Relaxed structures: Ni on InAs(110)

The contact is strained to fit the semiconductor's face, in one or more orientations, and the learned potential PET-MAD chose the terminations. DFT then relaxed each cell, with the semiconductor's middle held.

A periodic cell with two interfaces (As25In24Ni65), relaxed in r2SCAN:
114
Lattice="4.319 6.1079 0 -4.319 6.1079 0 -0.9877 1.0871 38.4032" pbc="T T T"
In -4.319 6.108 1.08
In 0 6.108 1.08
As -2.16 7.635 1.08
As 2.16 7.635 1.08
In -2.16 3.054 3.239
As 0 4.581 3.239
In -2.16 9.162 3.239
As 0 10.689 3.239
In -4.319 6.108 5.399
In 0 6.108 5.399
As -2.16 7.635 5.399
As 2.16 7.635 5.399
In -2.176 3.113 7.489
In -2.176 9.22 7.489
As -0.016 4.612 7.597
As -0.016 10.72 7.597
As -2.152 7.592 9.553
As 2.168 7.591 9.553
In -4.308 6.087 9.812
In 0.01 6.088 9.812
In -2.491 8.811 11.79
In 1.836 8.814 11.79
As -0.022 4.724 12.107
As -0.018 10.833 12.109
Ni -2.107 4.749 13.272
Ni 2.213 4.747 13.269
In -2.654 7.205 14.091
In 1.67 7.203 14.089
Ni 0.065 5.287 14.497
Ni 0.061 11.395 14.497
As -1.144 3.355 14.901
As -1.147 9.459 14.9
Ni -0.511 1.29 15.793
Ni -2.02 5.376 15.848
Ni 2.299 5.375 15.848
Ni -0.511 7.398 15.794
Ni 0.992 9.407 15.85
Ni 0.992 3.297 15.851
Ni 0.171 5.37 17.035
Ni 0.169 11.476 17.03
Ni -2.691 7.369 17.07
Ni 1.629 7.367 17.067
Ni -1.232 3.3 17.191
Ni -1.237 9.407 17.194
Ni -0.526 1.262 18.288
Ni 0.919 3.307 18.329
Ni -1.984 5.345 18.287
Ni 2.333 5.344 18.295
Ni -0.524 7.371 18.293
Ni 0.919 9.414 18.322
Ni 0.181 5.345 19.504
Ni -2.685 7.378 19.516
Ni 1.632 7.376 19.514
Ni 0.181 11.453 19.498
Ni -1.248 3.302 19.564
Ni -1.247 9.412 19.569
Ni -0.526 1.267 20.723
Ni -1.976 5.344 20.721
Ni 2.342 5.343 20.74
Ni -0.525 7.375 20.741
Ni 0.906 9.412 20.75
Ni 0.908 3.309 20.758
Ni 0.184 11.446 21.942
Ni -1.25 3.308 21.974
Ni 0.185 5.338 21.959
Ni -2.687 7.376 21.956
Ni 1.627 7.38 21.955
Ni -1.249 9.414 21.989
Ni -0.532 1.267 23.139
Ni 0.919 3.306 23.199
Ni -1.973 5.342 23.158
Ni 2.34 5.341 23.195
Ni -0.533 7.375 23.181
Ni 0.908 9.415 23.201
Ni -1.237 3.297 24.394
Ni 0.184 5.344 24.417
Ni -2.698 7.378 24.402
Ni 1.621 7.372 24.389
Ni -1.256 9.423 24.442
Ni 0.183 11.436 24.374
Ni -0.529 1.244 25.523
Ni -1.986 5.33 25.556
Ni -0.545 7.397 25.591
Ni 0.938 3.321 25.661
Ni 2.32 5.323 25.671
Ni 0.914 9.413 25.653
Ni 1.608 7.375 26.832
Ni 0.191 11.431 26.818
Ni -1.231 3.274 26.856
Ni 0.086 5.415 26.896
Ni -2.651 7.332 26.949
Ni -1.206 9.417 26.943
As -0.633 1.201 27.832
As -2.058 5.163 27.993
As -0.401 7.478 28.089
Ni 0.993 9.375 28.316
In 0.958 3.517 28.392
In -0.831 10.88 29.23
As 1.196 8.865 30.68
In 3.223 7.162 30.854
In -0.943 7.304 30.895
As -3.216 8.684 30.881
In 1.172 4.141 33.004
As -0.988 5.668 33.004
In 1.172 10.249 33.004
As -0.988 11.776 33.004
In -0.988 7.195 35.164
In 3.331 7.195 35.164
As -3.147 8.722 35.164
As 1.172 8.722 35.164
In 1.172 4.141 37.323
As -0.988 5.668 37.323
In 1.172 10.249 37.323
As -0.988 11.776 37.323

A periodic cell with two interfaces (As35In34Ni99), relaxed in r2SCAN:
168
Lattice="4.319 6.1079 0 -8.6379 6.1079 0 0.495 -3.8558 37.0672" pbc="T T T"
In 0 0 1.08
As -2.159 1.527 1.08
In -4.319 6.108 1.08
In 0 6.108 1.08
As -6.478 7.635 1.08
As -2.16 7.635 1.08
In -2.16 3.054 3.239
In 2.16 3.054 3.239
As -4.319 4.581 3.239
As 0 4.581 3.239
In -2.159 9.162 3.239
As -4.319 10.689 3.239
In 0 0 5.399
As -2.159 1.527 5.399
In -4.319 6.108 5.399
In 0 6.108 5.399
As -6.478 7.635 5.399
As -2.16 7.635 5.399
As 0.021 4.34 7.277
As -4.203 10.54 7.441
In -2.313 3.126 7.524
In 2.268 2.95 7.627
In -2.004 9.003 7.63
As -4.387 4.74 7.673
In 0.363 5.262 9.627
In -0.248 -0.416 9.701
As -1.683 1.798 9.719
As 1.788 1.438 9.87
In -1.371 8.098 10.234
In -5.041 5.385 10.295
Ni 2.308 3.546 10.708
As -2.345 4.734 10.912
As -4.006 8.868 10.944
Ni 0.926 7.292 10.984
Ni 0.647 1.975 11.914
Ni -1.706 2.7 11.905
Ni -4.129 3.388 11.944
Ni -3.196 6.759 11.914
Ni -5.603 7.432 11.909
Ni -6.554 4.023 11.964
Ni -0.8 6.037 12.003
Ni 4.022 4.738 12.053
As 1.692 5.345 12.147
Ni -1.009 0.689 13.201
Ni 2.327 3.284 13.248
Ni -0.054 4.001 13.199
Ni -4.889 5.399 13.167
Ni -7.274 6.084 13.186
Ni -1.488 8.116 13.165
Ni -3.439 1.376 13.3
Ni -2.462 4.712 13.263
Ni -3.891 8.769 13.283
Ni 0.653 1.991 14.412
Ni -1.742 2.682 14.428
Ni -4.159 3.378 14.419
Ni -6.548 4.047 14.411
Ni -0.794 6.079 14.44
Ni -3.178 6.74 14.412
Ni -5.569 7.398 14.418
Ni 4.028 4.718 14.464
Ni 1.618 5.393 14.492
Ni -4.86 5.385 15.626
Ni -7.26 6.075 15.646
Ni -1.507 8.116 15.622
Ni -1.017 0.653 15.661
Ni -3.419 1.325 15.68
Ni 2.335 3.338 15.665
Ni -0.068 4.019 15.653
Ni -2.458 4.712 15.657
Ni -3.903 8.78 15.669
Ni 0.656 1.991 16.885
Ni -1.742 2.68 16.877
Ni -4.141 3.354 16.851
Ni -6.544 4.033 16.863
Ni 4.008 4.711 16.886
Ni 1.618 5.384 16.892
Ni -0.777 6.072 16.856
Ni -3.182 6.753 16.851
Ni -5.581 7.42 16.862
Ni 1.371 -0.048 18.083
Ni -1.025 0.64 18.101
Ni -3.422 1.316 18.09
Ni 2.336 3.353 18.107
Ni -0.059 4.027 18.087
Ni -2.461 4.72 18.067
Ni -4.862 5.392 18.066
Ni -1.503 8.106 18.068
Ni -3.908 8.79 18.095
Ni -0.307 -1.394 19.338
Ni 0.658 1.987 19.326
Ni -1.736 2.67 19.303
Ni -4.143 3.357 19.276
Ni -6.541 4.034 19.296
Ni 1.611 5.383 19.309
Ni -0.775 6.07 19.282
Ni -3.185 6.764 19.292
Ni -5.591 7.424 19.29
Ni 1.369 -0.051 20.541
Ni -3.418 1.314 20.507
Ni -0.072 4.014 20.535
Ni -2.46 4.72 20.46
Ni -4.862 5.396 20.503
Ni -1.496 8.122 20.514
Ni -3.9 8.804 20.529
Ni -1.029 0.617 20.554
Ni 2.325 3.353 20.555
Ni -1.761 2.651 21.736
Ni -4.139 3.368 21.682
Ni 1.596 5.361 21.737
Ni -0.786 6.069 21.686
Ni -3.145 6.793 21.703
Ni -5.591 7.437 21.694
Ni -0.307 -1.406 21.803
Ni 0.621 1.974 21.77
Ni -6.523 4.044 21.765
Ni -2.438 4.72 22.821
Ni -3.457 1.344 22.949
Ni -4.846 5.439 22.922
Ni 1.349 -0.038 23.02
Ni -1.069 0.624 23.035
Ni -5.765 2.033 22.977
Ni -0.082 3.925 23.031
Ni -3.89 8.827 22.987
Ni 2.279 3.27 23.101
Ni -4.123 3.542 24.083
As 1.536 5.365 24.108
Ni -0.756 5.999 24.088
Ni -3.021 6.796 24.115
As -5.488 7.364 24.071
Ni -1.868 2.664 24.186
Ni -0.427 -1.394 24.296
In -6.558 4.018 24.67
In 0.465 1.864 24.759
As -2.351 4.68 25.204
Ni -4.579 5.625 25.489
Ni -4.113 8.558 25.5
In -4.118 1.71 25.637
Ni -1.658 0.386 25.8
In -0.87 -1.803 26.893
As 0.327 0.832 27.243
As -3.766 7.09 27.241
In -6.104 5.413 27.46
In -1.521 5.617 27.614
As -3.31 0.376 27.683
As 2.613 3.823 29.425
In -3.804 2.26 29.504
In 0.457 2.255 29.482
As -6.024 3.747 29.511
As -1.682 3.81 29.528
In -3.934 8.372 29.591
In -1.665 -0.802 31.668
As -3.824 0.725 31.668
As 0.495 0.725 31.668
In -5.983 5.306 31.668
In -1.664 5.306 31.668
As -3.824 6.833 31.668
In -3.824 2.252 33.828
In 0.495 2.252 33.828
As -5.983 3.779 33.828
As -1.665 3.779 33.828
As 2.654 3.779 33.828
In -3.824 8.36 33.828
In -1.665 -0.802 35.987
As -3.824 0.725 35.987
As 0.495 0.725 35.987
In -5.983 5.306 35.987
In -1.665 5.306 35.987
As -3.824 6.833 35.987

A periodic cell with two interfaces (As54In52Ni135), relaxed in r2SCAN:
241
Lattice="8.6379 0 0 0 12.2159 0 -0.4737 1.5515 41.9486" pbc="T T T"
As 2.159 1.527 1.08
As 6.478 1.527 1.08
In 0 6.108 1.08
In 4.319 6.108 1.08
As 2.159 7.635 1.08
As 6.478 7.635 1.08
In 0 12.216 1.08
In 4.319 12.216 1.08
In 2.16 3.054 3.239
In 6.478 3.054 3.239
As 0 4.581 3.239
As 4.319 4.581 3.239
In 2.16 9.162 3.239
In 6.478 9.162 3.239
As 0 10.689 3.239
As 4.319 10.689 3.239
As 2.159 1.527 5.399
As 6.478 1.527 5.399
In 0 6.108 5.399
In 4.319 6.108 5.399
As 2.159 7.635 5.399
As 6.478 7.635 5.399
In 0 12.216 5.399
In 4.319 12.216 5.399
In 2.124 3.072 7.549
In 6.476 3.079 7.542
As 0.007 10.656 7.528
As 4.333 10.664 7.522
As -0.015 4.617 7.563
As 4.3 4.58 7.551
In 6.489 9.139 7.574
In 2.172 9.152 7.558
In 4.302 12.281 9.585
As 2.111 1.493 9.671
As 6.492 1.509 9.668
In 4.358 6.149 9.673
In 0.009 6.186 9.695
As 2.188 7.662 9.746
In -0.037 12.167 9.673
As 6.479 7.688 9.793
As 0.13 4.51 11.724
As 4.444 4.484 11.715
In 2.286 2.964 11.842
In 2.066 9.277 11.843
As 8.445 10.647 11.835
As 4.192 10.843 11.758
In 6.612 2.97 11.852
In 6.215 9.144 12.042
In -0.03 11.815 14.147
In 4.288 11.932 14.118
In 4.503 5.246 14.18
In 0.187 5.251 14.189
As 4.927 8.137 14.277
As 2.129 8.259 14.324
As 2.599 2.108 14.377
As 6.95 2.096 14.378
Ni 1.256 6.994 16.021
Ni 3.454 3.416 16.103
Ni 7.771 3.416 16.119
Ni 1.293 9.511 16.086
Ni 5.622 9.481 16.111
Ni 3.45 0.929 16.21
Ni 7.774 0.912 16.205
Ni 1.262 2.16 16.228
Ni 5.583 2.154 16.219
Ni 5.597 6.987 16.17
Ni 3.461 8.28 16.216
Ni 1.302 4.584 16.316
Ni 5.622 4.582 16.309
Ni 3.394 5.816 16.341
Ni 7.713 5.848 16.303
As 7.791 8.281 16.258
Ni 3.457 10.705 16.26
Ni 7.758 10.676 16.272
Ni 1.321 11.912 16.268
Ni 5.637 11.903 16.251
Ni 2.021 0.941 18.239
Ni 6.341 0.937 18.233
Ni -0.148 2.161 18.212
Ni 4.172 2.164 18.216
Ni 2.031 3.366 18.237
Ni 6.353 3.36 18.236
Ni -0.142 4.59 18.244
Ni 4.174 4.59 18.24
Ni -0.119 7.037 18.236
Ni 4.178 7.049 18.24
Ni 2.031 8.261 18.191
Ni 6.325 8.26 18.226
Ni -0.108 9.497 18.238
Ni 4.192 9.487 18.23
Ni 2.03 10.707 18.225
Ni 6.332 10.711 18.224
Ni -0.127 11.932 18.234
Ni 4.184 11.93 18.218
Ni 1.997 5.823 18.257
Ni 6.324 5.803 18.263
Ni 0.593 0.943 20.229
Ni 4.914 0.942 20.226
Ni 2.756 2.158 20.247
Ni 7.072 2.154 20.244
Ni 0.595 3.372 20.231
Ni 4.915 3.375 20.235
Ni 2.757 4.593 20.237
Ni 7.075 4.592 20.239
Ni 4.912 5.826 20.243
Ni 2.756 7.046 20.224
Ni 7.081 7.047 20.227
Ni 0.607 8.264 20.216
Ni 4.913 8.269 20.236
Ni 2.759 9.486 20.218
Ni 7.082 9.484 20.221
Ni 0.609 10.714 20.233
Ni 4.922 10.707 20.227
Ni 2.762 11.94 20.225
Ni 7.082 11.934 20.224
Ni 0.599 5.815 20.252
Ni 3.492 0.943 22.246
Ni 1.33 2.157 22.247
Ni 3.489 3.376 22.249
Ni 7.81 3.375 22.239
Ni 1.326 4.587 22.247
Ni 5.65 4.593 22.242
Ni 3.485 5.817 22.231
Ni 7.811 5.817 22.236
Ni 1.333 7.039 22.221
Ni 5.661 7.04 22.22
Ni 3.495 8.27 22.221
Ni 7.821 8.267 22.22
Ni 1.341 9.497 22.213
Ni 5.666 9.493 22.228
Ni 3.491 10.716 22.218
Ni 7.812 10.714 22.216
Ni 1.335 11.942 22.235
Ni 5.652 11.94 22.221
Ni 7.813 0.938 22.25
Ni 5.651 2.159 22.258
Ni 4.225 4.593 24.247
Ni 2.06 5.811 24.23
Ni 6.385 5.815 24.23
Ni -0.102 7.046 24.217
Ni 4.224 7.049 24.194
Ni 2.071 8.268 24.197
Ni 6.385 8.267 24.213
Ni -0.08 9.49 24.206
Ni 4.231 9.498 24.207
Ni 2.073 10.718 24.228
Ni 6.391 10.719 24.217
Ni -0.093 11.933 24.238
Ni 4.22 11.941 24.223
Ni 2.07 0.947 24.266
Ni 6.386 0.943 24.252
Ni -0.092 2.154 24.267
Ni 4.224 2.16 24.278
Ni 2.06 3.369 24.257
Ni 6.387 3.376 24.258
Ni -0.097 4.598 24.262
Ni 2.795 4.568 26.239
Ni 0.625 5.834 26.246
Ni 4.961 5.84 26.193
Ni 2.8 7.04 26.177
Ni 7.118 7.017 26.229
Ni 0.646 8.256 26.187
Ni 4.948 8.27 26.191
Ni 2.789 9.494 26.194
Ni 7.136 9.494 26.195
Ni 0.64 10.714 26.212
Ni 4.947 10.727 26.193
Ni 7.134 11.956 26.246
Ni 2.814 2.163 26.324
Ni 7.133 2.154 26.282
Ni 0.622 3.373 26.279
Ni 4.958 3.384 26.289
Ni 7.123 4.604 26.269
Ni 2.808 11.95 26.266
Ni 0.638 13.145 26.296
Ni 4.946 13.143 26.265
Ni 3.51 5.83 28.103
Ni 5.728 2.058 28.229
Ni 1.36 4.634 28.22
Ni 5.704 4.76 28.214
Ni 1.397 7.041 28.165
Ni 5.678 7.135 28.231
Ni 7.869 8.249 28.183
Ni 3.503 8.251 28.223
Ni 1.364 9.473 28.194
As 5.714 9.512 28.182
Ni 1.378 11.892 28.2
Ni 5.725 11.867 28.2
Ni 1.346 2.128 28.302
Ni 3.549 10.673 28.262
Ni 7.88 10.71 28.265
Ni 7.821 3.41 28.37
Ni 3.656 3.438 28.489
In 3.56 13.089 29.098
In 7.88 5.913 29.16
In 7.882 13.104 29.202
As 1.938 3.446 30.015
As 5.864 3.413 29.977
As -0.036 9.391 30.022
As 2.715 9.518 30.078
In 4.14 6.864 30.266
As 8.143 6.148 32.048
As 3.818 12.485 31.996
As 8.195 12.456 32.009
In 1.705 10.888 32.275
In 1.587 4.607 32.407
In 6.136 4.511 32.467
In 5.999 11.141 32.507
As 3.889 5.921 32.609
In 3.836 1.498 34.336
In 8.166 7.6 34.292
As 1.639 9.227 34.35
As 6.037 9.226 34.332
In 8.199 1.475 34.352
As 6.031 2.945 34.521
As 1.684 3.01 34.467
In 3.832 7.779 34.46
In 1.686 4.606 36.55
In 6.005 4.606 36.55
As 3.845 6.133 36.55
As 8.164 6.133 36.55
In 1.686 10.713 36.55
In 6.005 10.713 36.55
As 3.845 12.24 36.55
As 8.164 12.24 36.55
In 3.845 1.552 38.709
In 8.164 1.552 38.709
As 1.686 3.079 38.709
As 6.005 3.079 38.709
In 3.845 7.659 38.709
In 8.164 7.659 38.709
As 1.686 9.186 38.709
As 6.005 9.186 38.709
In 1.686 4.606 40.869
In 6.005 4.606 40.869
As 3.845 6.133 40.869
As 8.164 6.133 40.869
In 1.686 10.713 40.869
In 6.005 10.713 40.869
As 3.845 12.24 40.869
As 8.164 12.24 40.869

A periodic cell with two interfaces (As37In33Ni101), relaxed in r2SCAN:
171
Lattice="4.319 6.1079 0 -8.6379 6.1079 0 4.74 0.3027 37.9462" pbc="T T T"
In -4.319 6.108 1.08
In 0 6.108 1.08
In 4.319 6.108 1.08
As -6.478 7.635 1.08
As -2.16 7.635 1.08
As 2.159 7.635 1.08
In -2.159 3.054 3.239
In 2.16 3.054 3.239
As -4.319 4.581 3.239
As 0 4.581 3.239
In -2.159 9.162 3.239
As -4.319 10.689 3.239
In -4.319 6.108 5.399
In 0 6.108 5.399
In 4.319 6.108 5.399
As -6.478 7.635 5.399
As -2.16 7.635 5.399
As 2.159 7.635 5.399
In -2.218 3.081 7.503
In 2.222 3.092 7.487
As 0.013 4.484 7.463
In -2.138 9.19 7.544
As -4.338 4.625 7.587
As -4.286 10.748 7.638
As -2.031 7.465 9.541
As 2.162 1.62 9.647
As 2.046 7.678 9.62
In 0.088 5.851 9.681
In -4.326 6.195 9.723
In 4.277 6.226 9.813
In 2.575 2.84 11.92
In -1.383 7.762 12.031
In 1.723 8.831 11.963
As 0.062 4.473 12.139
As -2.764 10.622 12.306
As 3.349 5.816 12.357
As -4.203 6.016 12.423
Ni 4.138 3.952 13.733
Ni 1.755 4.883 13.743
Ni -1.116 3.508 13.878
Ni -3.404 4.415 13.87
Ni -0.518 5.917 13.851
Ni 4.968 6.306 13.87
Ni 2.544 7.275 13.921
Ni -5.12 7.675 13.886
Ni -1.422 11.451 13.947
Ni 1.15 2.531 13.978
Ni -2.766 6.82 13.968
Ni 0.216 8.215 13.953
Ni -2.138 9.151 13.988
Ni 2.704 3.259 15.608
Ni 0.378 4.208 15.637
Ni 3.332 5.588 15.593
Ni 1.019 6.552 15.625
Ni 1.731 8.909 15.649
Ni -2.978 10.775 15.65
Ni 2.03 0.921 15.667
Ni -0.3 1.835 15.669
Ni -1.941 5.147 15.655
Ni -4.274 6.079 15.695
Ni -1.287 7.496 15.677
Ni -3.651 8.441 15.658
Ni -0.591 9.84 15.675
Ni 1.204 2.562 17.384
Ni -1.118 3.499 17.391
Ni 4.167 3.967 17.373
Ni -3.439 4.443 17.397
Ni 1.871 4.914 17.364
Ni -0.449 5.842 17.384
Ni 4.838 6.308 17.37
Ni -2.767 6.791 17.397
Ni 2.523 7.248 17.379
Ni -5.1 7.724 17.398
Ni 0.216 8.198 17.385
Ni -2.132 9.149 17.376
Ni -1.474 11.489 17.383
Ni 2.031 0.917 19.127
Ni 2.709 3.259 19.13
Ni 0.383 4.2 19.124
Ni -1.952 5.148 19.138
Ni 3.356 5.608 19.131
Ni -4.277 6.084 19.133
Ni 1.029 6.556 19.124
Ni -1.287 7.498 19.137
Ni 4.015 7.96 19.126
Ni -3.605 8.434 19.134
Ni 1.69 8.906 19.134
Ni -0.635 9.844 19.125
Ni -2.958 10.784 19.134
Ni 3.543 1.622 20.892
Ni 1.216 2.555 20.864
Ni -1.124 3.499 20.865
Ni 4.2 3.965 20.895
Ni 1.866 4.909 20.873
Ni -0.447 5.849 20.881
Ni 4.849 6.319 20.867
Ni -2.78 6.79 20.891
Ni 2.511 7.26 20.875
Ni 0.186 8.196 20.889
Ni -2.118 9.143 20.892
Ni 0.855 10.547 20.89
Ni -1.457 11.491 20.882
Ni 2.036 0.915 22.598
Ni 2.683 3.274 22.627
Ni 0.361 4.193 22.595
Ni 5.706 4.683 22.639
Ni -1.946 5.147 22.602
Ni 3.366 5.606 22.599
Ni -4.276 6.099 22.636
Ni 1.026 6.544 22.636
Ni -1.301 7.496 22.65
Ni 4.027 7.956 22.588
Ni 1.688 8.895 22.598
Ni -3.587 8.446 22.658
Ni -0.643 9.841 22.65
Ni 3.471 1.631 24.346
Ni 1.135 2.562 24.34
Ni 4.196 4.028 24.336
Ni 1.833 4.911 24.339
Ni 4.882 6.326 24.333
Ni 2.587 7.22 24.315
Ni 0.879 10.578 24.3
Ni -1.131 3.491 24.361
Ni -0.486 5.788 24.371
Ni -2.777 6.794 24.448
Ni 0.212 8.189 24.422
Ni -1.428 11.495 24.414
Ni -2.073 9.147 24.491
As 1.819 8.782 26.04
As 4.759 2.521 26.092
Ni 2.569 3.352 26.058
Ni 3.39 5.612 26.104
Ni 1.115 6.545 26.137
Ni 6.308 7.033 26.124
Ni 0.274 4.22 26.189
As -1.12 7.212 26.168
Ni -0.365 9.987 26.226
Ni 5.799 4.604 26.295
Ni -2.131 5.036 26.305
Ni -4.357 6.358 26.255
Ni 4.026 7.975 26.258
As 1.828 4.999 27.715
As 4.868 6.182 27.713
As 0.571 11.166 28.055
In 2.545 2.227 28.217
In -1.758 9.37 28.221
In -1.021 3.92 28.487
In 0.407 6.154 30.118
As 2.442 8.089 30.267
In -3.816 6.354 30.394
In 4.518 6.491 30.434
As -1.701 7.921 30.382
As 2.568 1.588 30.659
In 2.58 3.357 32.547
As 0.421 4.884 32.547
As 4.74 4.884 32.547
In -1.738 9.465 32.547
In 2.58 9.465 32.547
As 0.421 10.992 32.547
As 2.58 1.83 34.707
In -3.898 6.411 34.707
In 0.421 6.411 34.707
In 4.74 6.411 34.707
As -1.738 7.938 34.707
As 2.58 7.938 34.707
In 2.58 3.357 36.866
As 0.421 4.884 36.866
As 4.74 4.884 36.866
In -1.738 9.465 36.866
In 2.58 9.465 36.866
As 0.421 10.992 36.866
